Computed properties of ZnAt2 (P63mc)

ZnAt2 was built from SnAt2 (P63mc; itself a constructed crystal) by replacing Sn by Zn.

Method
We optimised the atoms and lattice with plane-wave r2SCAN+rVV10 in VASP, keeping the symmetry. We then ran the hybrid HSE06 (VASP) on the result. For comparison we relaxed it with rev-vdW-DF2 (VASP).

Computing times, on virtual CPUs of a shared Intel Xeon server
Method | k-points | One run
r2SCAN+rVV10 (VASP) | 7×7×2 | 4.2 min on 2 CPUs
rev-vdW-DF2 (VASP) | 7×7×2 | 1.7 min on 1 CPU
RS-DDH (VASP) | 4×4×1 | 2.5 min on 2 CPUs
HSE06 (VASP) | 4×4×1 | 2.3 min on 2 CPUs
One run is the wall time to compute the 6-atom cell from scratch, at fixed geometry with those k-points, plus any analysis of its bands, orbitals and charges, which differs between methods. One run of RS-DDH (VASP) leaves out the run for its permittivity.

Spin-orbit coupling splits the 6p bands of At by 2 eV or more, so the gaps, masses and densities of states of a method without it are rough.

Properties
Property | Method and value
Band gap (eV) | r2SCAN+rVV10 gives 1.53, HSE06 gives 2.06, rev-vdW-DF2 gives 1.09
Formation energy (eV/atom) | r2SCAN+rVV10 gives −0.623, rev-vdW-DF2 gives −0.503
Volume per atom (Å³) | r2SCAN+rVV10 gives 34.83, rev-vdW-DF2 gives 34.93
Harmonic-mean electron mass (m_e) | r2SCAN+rVV10 gives 0.331
Harmonic-mean hole mass (m_e) | r2SCAN+rVV10 gives 0.48, rev-vdW-DF2 gives 0.48

In r2SCAN+rVV10 the gap is indirect; the valence edge is mainly At p; the conduction edge is mainly Zn s and At p.

Structure
The crystal is hexagonal (P63mc). Its primitive cell in JSON:
{"lattice_angstrom": [[4.1635, 0.0, 0.0], [-2.0818, 3.6057, 0.0], [0.0, 0.0, 13.9193]], "species": ["Zn", "Zn", "At", "At", "At", "At"], "fractional": [[0.3333, 0.6667, 0.0002], [0.6667, 0.3333, 0.5002], [0.0, 0.0, 0.1216], [0.0, 0.0, 0.6216], [0.3333, 0.6667, 0.379], [0.6667, 0.3333, 0.879]]}

Zn has 6 At at 2.94 Å.